Relaxed structures: F-43m InSb(100) on Fm-3m Xe(100)

4 cells of InSb(100) on 5 of Xe(100), with [01-1] along [01-3]; the film is strained by +4.8% and +4.8% in the plane and −5.8% along its normal. The learned potential PET-MAD placed the film on the substrate, for up to three pairs of terminations. DFT then relaxed up to 6 Å on each side of the interface, with the rest of the substrate held and the rest of the film rigid, and the same atoms of each slab alone.

The interface (28 In, 28 Sb and 30 Xe atoms), relaxed in r2SCAN+rVV10:
86
Lattice="4.3282 8.6563 0 -8.6563 4.3282 0 0 0 51.84" pbc="T T F"
Xe -2.187 2.17 6.804
Xe -6.515 6.498 6.804
Xe -2.187 6.498 6.804
Xe 2.141 6.498 6.804
Xe -2.187 10.826 6.804
Xe -4.339 4.323 9.963
Xe -0.011 4.323 9.963
Xe -4.339 8.651 9.963
Xe -0.011 8.651 9.963
Xe 4.317 8.651 9.963
Xe -2.164 2.164 13.083
Xe -6.492 6.492 13.083
Xe -2.164 6.492 13.083
Xe 2.164 6.492 13.083
Xe -2.164 10.82 13.083
Xe 0 0 16.143
Xe -4.328 4.328 16.143
Xe 0 4.328 16.143
Xe -4.328 8.656 16.143
Xe 0 8.656 16.143
Xe -2.111 10.801 19.217
Xe -2.128 2.168 19.295
Xe 2.143 6.434 19.278
Xe -6.489 6.495 19.266
Xe -2.11 6.481 19.318
Xe -4.363 4.39 22.344
Xe -4.209 8.619 22.348
Xe -4.279 12.861 22.258
Xe 0.158 8.692 22.51
Xe -0.058 4.242 22.838
In -5.877 4.104 26.297
In 0.598 6.271 26.271
Sb 0.36 1.005 26.383
Sb -3.455 2.877 26.366
Sb -1.835 7.474 26.358
Sb -5.623 9.405 26.367
In -2.638 5.18 28.027
In -6.958 7.368 28.039
In -0.477 9.505 28.025
In -4.799 11.686 28.038
Sb -0.474 4.11 29.614
Sb -4.798 6.268 29.61
Sb 1.688 8.433 29.613
Sb -2.632 10.598 29.61
In -1.552 1.941 31.156
In -5.88 4.105 31.156
In 0.612 6.269 31.156
In -3.716 8.433 31.156
Sb -3.716 3.023 32.694
Sb -8.044 5.187 32.694
Sb -1.552 7.351 32.694
Sb -5.88 9.515 32.694
In -2.634 5.187 34.232
In -6.962 7.351 34.232
In -0.47 9.515 34.232
In -4.798 11.679 34.232
Sb -0.47 4.105 35.77
Sb -4.798 6.269 35.77
Sb 1.694 8.433 35.77
Sb -2.634 10.597 35.77
In -1.552 1.941 37.307
In -5.88 4.105 37.307
In 0.612 6.269 37.307
In -3.716 8.433 37.307
Sb -3.716 3.023 38.845
Sb -8.044 5.187 38.845
Sb -1.552 7.351 38.845
Sb -5.88 9.515 38.845
In -2.634 5.187 40.383
In -6.962 7.351 40.383
In -0.47 9.515 40.383
In -4.798 11.679 40.383
Sb -0.48 4.112 41.91
Sb -4.786 6.266 41.91
Sb 1.707 8.43 41.91
Sb -2.644 10.604 41.91
In -1.556 1.946 43.472
In -5.879 4.107 43.472
In 0.613 6.271 43.472
In -3.721 8.438 43.472
In -2.629 5.201 44.965
In -4.793 11.693 44.965
Sb -3.839 2.786 45.094
Sb -7.918 5.449 45.086
Sb -1.426 7.613 45.086
Sb -6.003 9.279 45.094

The strained slab of F-43m InSb(100) alone (28 In and 28 Sb atoms), relaxed in r2SCAN+rVV10:
56
Lattice="4.3282 8.6563 0 -8.6563 4.3282 0 0 0 32" pbc="T T F"
Sb 0.365 0.983 6.599
Sb -3.445 2.888 6.599
In -5.868 4.099 6.555
In 0.624 6.263 6.552
Sb -1.799 7.475 6.596
Sb -5.609 9.38 6.596
In -2.623 5.183 8.261
In -6.951 7.347 8.261
In -0.46 9.509 8.261
In -4.788 11.674 8.261
Sb -0.459 4.102 9.841
Sb -4.788 6.265 9.841
Sb 1.705 8.429 9.841
Sb -2.623 10.594 9.841
In -1.545 1.939 11.384
In -5.873 4.103 11.384
In 0.619 6.267 11.384
In -3.709 8.431 11.384
Sb -3.709 3.021 12.921
Sb -8.037 5.185 12.921
Sb -1.545 7.349 12.921
Sb -5.873 9.513 12.921
In -2.627 5.185 14.459
In -6.955 7.349 14.459
In -0.463 9.513 14.459
In -4.791 11.677 14.459
Sb -0.463 4.103 15.997
Sb -4.791 6.267 15.997
Sb 1.701 8.431 15.997
Sb -2.627 10.595 15.997
In -1.545 1.939 17.535
In -5.873 4.103 17.535
In 0.619 6.267 17.535
In -3.709 8.431 17.535
Sb -3.709 3.021 19.072
Sb -8.037 5.185 19.072
Sb -1.545 7.349 19.072
Sb -5.873 9.513 19.072
In -2.627 5.185 20.61
In -6.955 7.349 20.61
In -0.463 9.513 20.61
In -4.791 11.677 20.61
Sb -0.473 4.11 22.137
Sb -4.779 6.264 22.137
Sb 1.714 8.428 22.137
Sb -2.637 10.603 22.137
In -1.55 1.944 23.699
In -5.872 4.105 23.699
In 0.62 6.269 23.699
In -3.714 8.436 23.699
In -2.622 5.199 25.192
In -4.786 11.691 25.192
Sb -3.832 2.785 25.321
Sb -7.911 5.448 25.313
Sb -1.419 7.612 25.313
Sb -5.996 9.277 25.321

The interface (28 In, 28 Sb and 30 Xe atoms), relaxed in r2SCAN+rVV10:
86
Lattice="4.3282 8.6563 0 -8.6563 4.3282 0 0 0 56" pbc="T T F"
Xe -2.187 2.17 7.237
Xe -6.515 6.498 7.237
Xe -2.187 6.498 7.237
Xe 2.141 6.498 7.237
Xe -2.187 10.826 7.237
Xe -4.339 4.323 10.396
Xe -0.011 4.323 10.396
Xe -4.339 8.651 10.396
Xe -0.011 8.651 10.396
Xe 4.317 8.651 10.396
Xe -2.164 2.164 13.515
Xe -6.492 6.492 13.515
Xe -2.164 6.492 13.515
Xe 2.164 6.492 13.515
Xe -2.164 10.82 13.515
Xe 0 0 16.576
Xe -4.328 4.328 16.576
Xe 0 4.328 16.576
Xe -4.328 8.656 16.576
Xe 0 8.656 16.576
Xe -2.091 2.244 19.698
Xe 2.206 6.458 19.698
Xe -2.168 10.886 19.727
Xe -6.452 6.521 19.83
Xe -2.188 6.5 19.75
Xe 0.088 8.726 22.534
Xe 4.321 8.658 22.919
Xe -4.328 4.313 23.07
Xe 0.043 4.452 23.083
Xe -4.217 8.645 23.166
Sb -7.029 6.197 26.358
Sb -0.807 8.477 26.406
In -7.924 4.676 28.42
In -6.369 7.82 28.434
In -1.449 6.841 28.47
In 0.134 9.97 28.466
Sb 0.433 5.169 29.881
Sb -3.916 7.337 29.885
Sb 2.606 9.491 29.872
Sb -1.738 11.662 29.874
In -4.979 5.163 31.449
In -2.836 9.509 31.448
In -0.674 3.014 31.455
In 1.523 7.332 31.456
Sb -2.82 4.098 33.007
Sb -7.148 6.262 33.007
Sb -0.656 8.426 33.007
Sb -4.984 10.59 33.007
In -1.738 6.262 34.544
In -6.066 8.426 34.544
In 0.426 10.59 34.544
In -3.902 12.754 34.544
Sb 0.426 5.18 36.082
Sb -3.902 7.344 36.082
Sb 2.59 9.508 36.082
Sb -1.738 11.672 36.082
In -0.656 3.016 37.62
In -4.984 5.18 37.62
In 1.508 7.344 37.62
In -2.82 9.508 37.62
Sb -2.82 4.098 39.158
Sb -7.148 6.262 39.158
Sb -0.656 8.426 39.158
Sb -4.984 10.59 39.158
In -1.738 6.262 40.695
In -6.066 8.426 40.695
In 0.426 10.59 40.695
In -3.902 12.754 40.695
Sb 0.426 5.18 42.233
Sb -3.902 7.344 42.233
Sb 2.59 9.508 42.233
Sb -1.738 11.672 42.233
In -0.65 3.041 43.749
In -2.814 9.533 43.749
In -5 5.158 43.763
In 1.492 7.322 43.763
Sb -2.804 4.121 45.319
Sb -7.15 6.292 45.319
Sb -0.657 8.456 45.319
Sb -4.968 10.613 45.319
In -0.124 0.082 46.714
In -3.331 1.685 46.711
In -2.288 6.574 46.714
In -5.495 8.178 46.711
Sb -3.984 7.196 48.779
Sb 2.508 9.36 48.779

The strained slab of F-43m InSb(100) alone (28 In and 28 Sb atoms), relaxed in r2SCAN+rVV10:
56
Lattice="4.3282 8.6563 0 -8.6563 4.3282 0 0 0 35.84" pbc="T T F"
Sb -6.505 5.946 6.895
Sb -0.018 8.113 6.892
In -8.085 4.75 8.742
In -1.592 6.915 8.742
In -6.495 7.929 8.741
In -0.004 10.093 8.741
Sb -1.821 0.954 10.181
Sb 0.302 5.197 10.182
Sb -3.985 7.445 10.182
Sb -1.863 11.689 10.183
In -4.963 5.177 11.716
In 1.529 7.341 11.716
In -0.664 3.027 11.784
In -2.828 9.519 11.784
Sb -2.818 4.106 13.309
Sb -7.146 6.27 13.309
Sb -0.654 8.434 13.309
Sb -4.982 10.598 13.309
In -1.736 6.27 14.846
In -6.064 8.434 14.846
In 0.428 10.598 14.846
In -3.9 12.762 14.846
Sb 0.428 5.188 16.384
Sb -3.9 7.352 16.384
Sb 2.592 9.516 16.384
Sb -1.736 11.68 16.384
In -0.654 3.024 17.922
In -4.982 5.188 17.922
In 1.51 7.352 17.922
In -2.818 9.516 17.922
Sb -2.818 4.106 19.46
Sb -7.146 6.27 19.46
Sb -0.654 8.434 19.46
Sb -4.982 10.598 19.46
In -1.736 6.27 20.997
In -6.064 8.434 20.997
In 0.428 10.598 20.997
In -3.9 12.762 20.997
Sb 0.428 5.188 22.535
Sb -3.9 7.352 22.535
Sb 2.592 9.516 22.535
Sb -1.736 11.68 22.535
In -0.648 3.049 24.051
In -4.998 5.167 24.065
In 1.494 7.331 24.065
In -2.812 9.541 24.051
Sb -2.802 4.13 25.621
Sb -7.147 6.3 25.621
Sb -0.655 8.464 25.621
Sb -4.966 10.622 25.621
In -0.122 0.09 27.015
In -3.329 1.694 27.013
In -2.286 6.583 27.015
In -5.493 8.186 27.013
Sb -3.982 7.205 29.081
Sb 2.51 9.369 29.081
